Relaxed structures: R-3 In6WO12(0001) on P63/mmc MoSe2(0001)

1 cell of In6WO12(0001) on 9 of MoSe2(0001), with [1-210] along [11-20]; the film is strained by +4.6% and +4.6% in the plane and −3.5% along its normal. The learned potential PET-MAD placed the film on the substrate, for up to three pairs of terminations. DFT then relaxed up to 6 Å on each side of the interface, with the rest of the substrate held and the rest of the film rigid, and the same atoms of each slab alone.

The interface (42 In, 36 Mo, 84 O, 72 Se and 7 W atoms), relaxed in r2SCAN+rVV10:
241
Lattice="9.9299 0 0 -4.9649 8.5995 0 0 0 60.48" pbc="T T F"
Se 1.66 0.955 7.832
Se 4.97 0.955 7.832
Se 8.28 0.955 7.832
Se 0.005 3.822 7.832
Se 3.315 3.822 7.832
Se 6.625 3.822 7.832
Se -1.65 6.688 7.832
Se 1.66 6.688 7.832
Se 4.97 6.688 7.832
Mo 0.003 1.91 9.486
Mo 3.313 1.91 9.486
Mo 6.623 1.91 9.486
Mo -1.652 4.777 9.486
Mo 1.658 4.777 9.486
Mo 4.968 4.777 9.486
Mo -3.307 7.643 9.486
Mo 0.003 7.643 9.486
Mo 3.313 7.643 9.486
Se 1.657 0.954 11.135
Se 4.967 0.954 11.135
Se 8.277 0.954 11.135
Se 0.002 3.82 11.135
Se 3.312 3.82 11.135
Se 6.622 3.82 11.135
Se -1.653 6.687 11.135
Se 1.657 6.687 11.135
Se 4.967 6.687 11.135
Se 0 1.911 14.42
Se 3.31 1.911 14.42
Se 6.62 1.911 14.42
Se -1.655 4.777 14.42
Se 1.655 4.777 14.42
Se 4.965 4.777 14.42
Se -3.31 7.644 14.42
Se 0 7.644 14.42
Se 3.31 7.644 14.42
Mo 1.655 0.956 16.079
Mo 4.965 0.956 16.079
Mo 8.275 0.956 16.079
Mo 0 3.822 16.079
Mo 3.31 3.822 16.079
Mo 6.62 3.822 16.079
Mo -1.655 6.689 16.079
Mo 1.655 6.689 16.079
Mo 4.965 6.689 16.079
Se 0 1.911 17.739
Se 3.31 1.911 17.739
Se 6.62 1.911 17.739
Se -1.655 4.777 17.739
Se 1.655 4.777 17.739
Se 4.965 4.777 17.739
Se -3.31 7.644 17.739
Se 0 7.644 17.739
Se 3.31 7.644 17.739
Se 1.655 0.956 20.983
Se 4.965 0.956 20.983
Se 8.275 0.956 20.983
Se 0 3.822 20.983
Se 3.31 3.822 20.983
Se 6.62 3.822 20.983
Se -1.655 6.689 20.983
Se 1.655 6.689 20.983
Se 4.965 6.689 20.983
Mo 0 1.911 22.642
Mo 3.31 1.911 22.642
Mo 6.62 1.911 22.642
Mo -1.655 4.777 22.642
Mo 1.655 4.777 22.642
Mo 4.965 4.777 22.642
Mo -3.31 7.644 22.642
Mo 0 7.644 22.642
Mo 3.31 7.644 22.642
Se 1.655 0.956 24.302
Se 4.965 0.956 24.302
Se 8.275 0.956 24.302
Se 0 3.822 24.302
Se 3.31 3.822 24.302
Se 6.62 3.822 24.302
Se -1.655 6.689 24.302
Se 1.655 6.689 24.302
Se 4.965 6.689 24.302
Se 4.948 4.765 27.54
Se -0.016 1.898 27.564
Se 3.298 1.901 27.558
Se 6.602 1.878 27.562
Se -1.676 4.767 27.557
Se 1.622 4.777 27.562
Se -3.308 7.64 27.563
Se -0.017 7.631 27.575
Se 3.294 7.626 27.558
Mo 4.942 0.942 29.231
Mo 8.266 0.928 29.219
Mo 1.648 0.956 29.219
Mo -0.033 3.81 29.218
Mo 3.285 3.818 29.202
Mo 6.6 3.797 29.202
Mo -1.668 6.67 29.23
Mo 1.641 6.682 29.23
Mo 4.96 6.678 29.203
Se 4.947 4.764 30.818
Se -0.017 1.899 30.882
Se 3.289 1.929 30.877
Se 6.613 1.881 30.87
Se -1.696 4.744 30.877
Se 1.617 4.765 30.869
Se -3.317 7.647 30.87
Se -0.017 7.631 30.888
Se 3.322 7.62 30.878
O 5.605 3.243 33.424
O 3.282 4.923 33.427
O 5.898 6.097 33.427
O 3.706 0.661 33.806
O -0.847 5.743 33.809
O 1.995 7.858 33.807
In 5.784 1.134 34.167
W 4.929 4.753 34.239
In 1.365 5.822 34.17
In -2.296 7.308 34.165
In 2.401 2.123 34.632
In -1.46 3.882 34.631
In 3.913 8.255 34.63
O 1.047 0.146 34.726
O 7.842 1.82 34.724
O 0.929 3.697 34.727
O 4.083 3.299 35.449
O 6.607 4.746 35.452
O 4.093 6.211 35.452
O 5.745 0.466 36.202
O 0.806 6.19 36.204
O -1.693 7.607 36.2
O 8.937 0.033 36.745
O 2.047 1.985 36.746
O -1.166 3.643 36.745
In 1.289 0.024 37.001
In 7.61 1.666 36.995
In 0.91 3.971 37.003
W -0.041 7.62 37.253
In 4.02 2.649 37.443
In -2.728 5.018 37.445
In 3.555 6.592 37.445
O 6.113 2.984 37.761
O 2.805 4.609 37.758
O 5.868 6.666 37.761
O 4.101 0.407 38.278
O -0.824 6.208 38.276
O 1.583 7.645 38.273
O 0.86 0.526 39.07
O 8.273 1.802 39.06
O 0.701 3.346 39.073
O 3.989 2.856 39.592
O 7.041 4.886 39.592
O 3.755 6.513 39.592
In 6.301 2.9 39.911
In 2.623 4.477 39.907
In 5.843 6.875 39.912
W -0.044 1.885 40.109
In 3.54 0.878 40.311
In -0.954 5.494 40.308
In 2.251 7.879 40.306
O 5.868 0.917 40.626
O 1.132 5.855 40.625
O -2.145 7.486 40.623
O 1.594 1.982 41.144
O 9.161 0.441 41.156
O -0.926 3.25 41.154
O 5.824 3.393 41.95
O 3.308 4.669 41.939
O 5.666 6.213 41.952
O 3.755 0.78 42.471
O -0.976 5.722 42.472
O 2.076 7.753 42.472
In 5.843 1.142 42.792
In 1.336 5.767 42.791
In -2.342 7.343 42.786
W 4.921 4.752 42.988
In 2.251 2.146 43.186
In -1.425 3.745 43.19
In 4.011 8.361 43.188
O 1.132 0.122 43.504
O 7.785 1.753 43.503
O 0.903 3.783 43.506
O 4.196 3.307 44.035
O 6.559 4.848 44.024
O 4.039 6.117 44.033
O 5.666 0.48 44.831
O 0.859 6.259 44.829
O -1.657 7.535 44.819
O 2.076 2.02 45.351
O -1.21 3.647 45.351
O 3.989 8.589 45.351
In 1.336 0.034 45.67
In 7.588 1.611 45.666
In 0.878 4.009 45.671
W -0.044 7.618 45.868
In 4.011 2.628 46.067
In -2.714 5.012 46.065
In 3.54 6.612 46.069
O 6.097 2.989 46.383
O 2.82 4.62 46.382
O 5.868 6.65 46.385
O 4.039 0.384 46.912
O -0.769 6.174 46.915
O 1.594 7.715 46.903
O 0.86 0.526 47.708
O 8.273 1.802 47.698
O 0.701 3.346 47.711
O 3.987 2.848 48.221
O 7.045 4.891 48.22
O 3.744 6.522 48.223
In 6.259 2.922 48.542
In 2.652 4.496 48.54
In 5.84 6.837 48.543
W -0.046 1.885 48.71
In 3.574 0.884 48.973
In -0.982 5.521 48.973
In 2.234 7.843 48.968
O 5.872 0.873 49.218
O 1.088 5.876 49.221
O -2.113 7.508 49.221
O 9.091 0.451 49.771
O 1.623 1.918 49.766
O -0.888 3.307 49.77
O 5.799 3.303 50.565
O 3.233 4.725 50.559
O 5.735 6.251 50.568
O 3.843 0.763 51.243
O -1.011 5.804 51.244
O 2.016 7.683 51.236
In 5.96 1.241 51.33
In 1.368 5.609 51.333
In -2.483 7.403 51.332
In 2.219 2.237 51.79
In -1.484 3.669 51.792
W 4.916 4.75 51.824
In 4.103 8.337 51.787
O 1.196 0.261 52.184
O 7.864 1.626 52.18
O 0.748 3.769 52.184
O 3.956 3.405 52.612
O 6.562 4.594 52.612
O 4.23 6.252 52.617

The strained slab of R-3 In6WO12(0001) alone (42 In, 84 O and 7 W atoms), relaxed in r2SCAN+rVV10:
133
Lattice="9.9299 0 0 -4.9649 8.5995 0 0 0 33.6" pbc="T T F"
O 5.868 6.217 7.139
O 5.693 3.391 7.175
O 3.299 4.903 7.275
O 3.647 0.658 7.613
O -0.848 5.752 7.647
O 2.005 7.834 7.686
W 4.989 4.878 7.976
In 1.372 5.848 8.039
In -2.278 7.316 8.029
In 5.608 1.401 8.171
In 2.359 2.103 8.487
In -1.47 3.911 8.484
In 3.864 8.253 8.489
O 1.01 0.138 8.595
O 7.761 1.872 8.611
O 0.924 3.708 8.573
O 4.241 3.001 9.2
O 6.631 4.867 9.244
O 4.143 6.166 9.306
O 5.758 0.419 10.068
O 0.792 6.158 10.079
O -1.702 7.623 10.06
O 8.916 0.015 10.6
O 2.011 2.001 10.603
O -1.183 3.656 10.597
In 1.278 0.025 10.848
In 7.618 1.676 10.851
In 0.894 3.982 10.856
W -0.039 7.618 11.113
In 4.013 2.636 11.277
In -2.736 5.031 11.284
In 3.571 6.575 11.293
O 6.111 2.999 11.598
O 2.829 4.586 11.578
O 5.858 6.667 11.614
O 4.098 0.41 12.132
O -0.847 6.204 12.129
O 1.571 7.619 12.139
O 0.857 0.524 12.918
O 8.27 1.8 12.908
O 0.699 3.344 12.921
O 3.986 2.853 13.44
O 7.038 4.884 13.44
O 3.752 6.511 13.44
In 6.298 2.898 13.759
In 2.621 4.474 13.755
In 5.84 6.873 13.76
W -0.047 1.883 13.957
In 3.537 0.876 14.159
In -0.957 5.492 14.156
In 2.248 7.876 14.154
O 5.865 0.914 14.474
O 1.129 5.852 14.472
O -2.148 7.484 14.471
O 9.158 0.438 15.004
O 1.591 1.979 14.992
O -0.929 3.248 15.001
O 5.821 3.39 15.797
O 3.305 4.666 15.787
O 5.663 6.21 15.8
O 3.752 0.778 16.319
O -0.979 5.72 16.319
O 2.073 7.75 16.319
In 5.84 1.14 16.639
In 1.333 5.764 16.639
In -2.344 7.341 16.634
W 4.918 4.749 16.836
In 2.248 2.143 17.033
In -1.428 3.742 17.038
In 4.008 8.358 17.035
O 1.129 0.119 17.352
O 7.782 1.75 17.35
O 0.9 3.78 17.353
O 4.193 3.305 17.883
O 6.556 4.846 17.871
O 4.036 6.114 17.881
O 5.663 0.477 18.679
O 0.857 6.257 18.677
O -1.66 7.533 18.666
O 2.073 2.017 19.199
O -1.213 3.644 19.198
O 3.986 8.586 19.199
In 1.333 0.031 19.518
In 7.586 1.608 19.514
In 0.875 4.006 19.519
W -0.047 7.616 19.715
In 4.008 2.625 19.915
In -2.717 5.01 19.913
In 3.537 6.609 19.917
O 6.094 2.986 20.231
O 2.817 4.617 20.23
O 5.865 6.647 20.233
O 4.036 0.381 20.76
O -0.772 6.171 20.762
O 1.591 7.712 20.751
O 8.27 1.8 21.546
O 0.857 0.524 21.556
O 0.699 3.344 21.558
O 3.984 2.846 22.069
O 7.042 4.888 22.067
O 3.741 6.519 22.071
In 6.256 2.92 22.39
In 2.649 4.493 22.387
In 5.837 6.834 22.39
W -0.049 1.882 22.557
In 3.571 0.882 22.82
In -0.985 5.518 22.821
In 2.231 7.841 22.815
O 5.869 0.871 23.066
O 1.085 5.874 23.069
O -2.116 7.506 23.069
O 9.088 0.448 23.619
O 1.621 1.916 23.613
O -0.89 3.304 23.618
O 5.796 3.3 24.412
O 3.23 4.722 24.407
O 5.732 6.249 24.416
O 3.84 0.761 25.09
O -1.014 5.802 25.092
O 2.013 7.68 25.084
In 5.957 1.238 25.178
In 1.365 5.606 25.181
In -2.486 7.4 25.18
In 2.216 2.235 25.637
In -1.487 3.666 25.639
In 4.1 8.335 25.634
W 4.913 4.747 25.672
O 1.193 0.258 26.032
O 7.861 1.623 26.027
O 0.745 3.767 26.032
O 3.953 3.403 26.46
O 6.56 4.591 26.459
O 4.227 6.249 26.465
